Relaxed structures: Fm-3m HfC(100) on Fm-3m HoTe(100)

9 cells of HfC(100) on 5 of HoTe(100), with [01-1] along [01-3]; the film is strained by −2.0% and −2.0% in the plane and +0.8% along its normal. The learned potential PET-MAD placed the film on the substrate, for up to three pairs of terminations. DFT then relaxed up to 6 Å on each side of the interface, with the rest of the substrate held and the rest of the film rigid, and the same atoms of each slab alone.

The interface (45 C, 45 Hf, 20 Ho and 20 Te atoms), relaxed in r2SCAN+rVV10:
130
Lattice="4.3053 8.6106 0 -8.6106 4.3053 0 0 0 35.84" pbc="T T F"
Te -4.296 4.272 6.714
Te 0.009 4.272 6.714
Te -4.296 8.577 6.714
Te 0.009 8.578 6.714
Te -4.296 12.883 6.714
Ho -2.144 2.12 7.403
Ho -6.449 6.425 7.403
Ho -2.144 6.425 7.403
Ho 2.161 6.425 7.403
Ho -2.144 10.73 7.403
Ho -4.297 4.268 9.82
Ho 0.009 4.268 9.82
Ho -4.297 8.573 9.82
Ho 0.009 8.573 9.82
Ho -4.297 12.879 9.82
Te -2.144 2.118 10.363
Te -6.449 6.424 10.363
Te -2.144 6.424 10.363
Te 2.161 6.424 10.363
Te -2.144 10.729 10.363
Te -4.273 4.287 13.278
Te 0.034 4.287 13.304
Te -4.269 8.59 13.273
Te 0.037 8.592 13.28
Ho -2.116 10.744 13.3
Te -4.271 12.893 13.272
Ho -2.122 2.147 13.36
Ho -6.438 6.434 13.364
Ho -2.105 6.447 13.363
Ho 2.197 6.425 13.369
Te -2.078 10.762 16.348
Te -2.019 2.005 16.372
Te -2.221 6.402 16.376
Te -6.26 6.517 16.378
Te 2.176 6.58 16.384
Ho 0.08 4.325 17.011
Ho -4.064 3.99 17.146
Ho -0.219 8.453 17.144
Ho -8.231 4.464 17.157
Ho -4.381 8.891 17.158
C -4.159 2.956 19.412
C -7.104 4.348 19.419
C 0.126 4.333 19.398
C -1.248 8.613 19.418
C -4.199 10.015 19.427
Hf -2.029 10.789 19.556
C -1.267 1.42 19.667
Hf 0.861 2.191 19.728
Hf -2.014 3.605 19.734
Hf 2.268 5.065 19.735
C -2.778 5.732 19.685
Hf -0.599 6.472 19.74
C -5.566 7.24 19.662
C 1.531 7.243 19.68
Hf -4.923 5.102 19.805
Hf -3.423 7.868 19.806
Hf 3.666 7.886 19.814
Hf 0.9 9.386 19.795
C 0.85 2.183 21.946
C -2.019 3.613 21.947
C 2.279 5.05 21.95
C -2.022 10.791 21.884
Hf -1.29 1.473 22.026
Hf -4.192 2.903 22.02
Hf -7.051 4.316 22.019
Hf 0.131 4.331 22.045
C -4.91 5.045 21.966
Hf -2.73 5.753 22.028
C -0.587 6.481 21.951
Hf -5.621 7.218 22.026
Hf 1.55 7.193 22.028
C -3.44 7.926 21.969
C 3.723 7.904 21.971
Hf -1.298 8.655 22.02
C 0.843 9.373 21.963
Hf -4.158 10.065 22.019
C -1.305 1.462 24.318
Hf 0.848 2.18 24.318
C -4.175 2.898 24.318
Hf -2.022 3.615 24.318
C -7.045 4.333 24.318
C 0.13 4.333 24.318
Hf -4.892 5.05 24.318
Hf 2.283 5.05 24.318
C -2.74 5.768 24.318
Hf -0.587 6.485 24.318
C -5.61 7.203 24.318
C 1.566 7.203 24.318
Hf -3.457 7.92 24.318
Hf 3.718 7.92 24.318
C -1.305 8.638 24.318
Hf 0.848 9.355 24.318
C -4.175 10.073 24.318
Hf -2.022 10.791 24.318
Hf -1.304 1.464 26.609
Hf -4.174 2.899 26.609
Hf -7.044 4.334 26.609
Hf 0.131 4.334 26.609
Hf -2.739 5.769 26.609
Hf -5.609 7.204 26.609
Hf 1.566 7.204 26.609
Hf -1.304 8.639 26.609
Hf -4.174 10.075 26.609
C 0.846 2.179 26.668
C -2.024 3.615 26.668
C -4.894 5.05 26.668
C 2.281 5.05 26.668
C -0.589 6.485 26.668
C -3.459 7.92 26.668
C 3.716 7.92 26.668
C 0.846 9.355 26.668
C -2.024 10.79 26.668
Hf 0.847 2.18 28.886
Hf -2.023 3.616 28.886
Hf -4.894 5.051 28.886
Hf 2.282 5.051 28.886
Hf -0.588 6.486 28.886
Hf -3.458 7.921 28.886
Hf 3.717 7.921 28.886
Hf 0.847 9.356 28.886
Hf -2.023 10.791 28.886
C -1.305 1.462 28.975
C -4.175 2.897 28.975
C -7.045 4.332 28.975
C 0.13 4.332 28.975
C -2.74 5.767 28.975
C -5.61 7.202 28.975
C 1.565 7.202 28.975
C -1.305 8.638 28.975
C -4.175 10.073 28.975

The strained slab of Fm-3m HfC(100) alone (45 C and 45 Hf atoms), relaxed in r2SCAN+rVV10:
90
Lattice="4.3053 8.6106 0 -8.6106 4.3053 0 0 0 22.4" pbc="T T F"
C -1.256 1.481 6.538
C -4.127 2.916 6.538
C -6.997 4.351 6.538
C 0.179 4.351 6.538
C -2.692 5.787 6.538
C -5.562 7.222 6.538
C 1.614 7.222 6.538
C -1.256 8.657 6.538
C -4.127 10.092 6.538
Hf 0.896 2.199 6.607
Hf -1.974 3.634 6.607
Hf -4.844 5.069 6.607
Hf 2.331 5.069 6.607
Hf -0.539 6.505 6.607
Hf -3.409 7.94 6.607
Hf 3.766 7.94 6.607
Hf 0.896 9.375 6.607
Hf -1.974 10.81 6.607
Hf -1.256 1.482 8.879
C 0.896 2.199 8.858
Hf -4.127 2.917 8.879
C -1.974 3.634 8.858
Hf -6.997 4.352 8.879
Hf 0.178 4.352 8.879
C -4.844 5.069 8.858
C 2.331 5.069 8.858
Hf -2.692 5.787 8.879
C -0.539 6.504 8.858
Hf -5.562 7.222 8.879
Hf 1.614 7.222 8.879
C -3.409 7.939 8.858
C 3.766 7.939 8.858
Hf -1.257 8.657 8.879
C 0.896 9.375 8.858
Hf -4.127 10.092 8.879
C -1.974 10.81 8.858
C -1.256 1.482 11.2
Hf 0.896 2.199 11.2
C -4.127 2.917 11.2
Hf -1.974 3.634 11.2
C -6.997 4.352 11.2
C 0.179 4.352 11.2
Hf -4.844 5.069 11.2
Hf 2.331 5.069 11.2
C -2.692 5.787 11.2
Hf -0.539 6.504 11.2
C -5.562 7.222 11.2
C 1.614 7.222 11.2
Hf -3.409 7.939 11.2
Hf 3.766 7.939 11.2
C -1.256 8.657 11.2
Hf 0.896 9.375 11.2
C -4.127 10.092 11.2
Hf -1.974 10.81 11.2
Hf -1.256 1.483 13.491
C 0.894 2.199 13.55
Hf -4.126 2.918 13.491
C -1.976 3.634 13.55
Hf -6.996 4.353 13.491
Hf 0.179 4.353 13.491
C -4.846 5.069 13.55
C 2.329 5.069 13.55
Hf -2.691 5.788 13.491
C -0.541 6.504 13.55
Hf -5.561 7.223 13.491
Hf 1.615 7.223 13.491
C -3.411 7.939 13.55
C 3.764 7.939 13.55
Hf -1.256 8.659 13.491
C 0.894 9.374 13.55
Hf -4.126 10.094 13.491
C -1.976 10.809 13.55
Hf 0.895 2.2 15.768
Hf -1.975 3.635 15.768
Hf -4.845 5.07 15.768
Hf 2.33 5.07 15.768
Hf -0.54 6.505 15.768
Hf -3.41 7.94 15.768
Hf 3.765 7.94 15.768
Hf 0.895 9.375 15.768
Hf -1.975 10.81 15.768
C -1.257 1.481 15.857
C -4.127 2.916 15.857
C -6.997 4.351 15.857
C 0.178 4.351 15.857
C -2.692 5.787 15.857
C -5.562 7.222 15.857
C 1.613 7.222 15.857
C -1.257 8.657 15.857
C -4.127 10.092 15.857
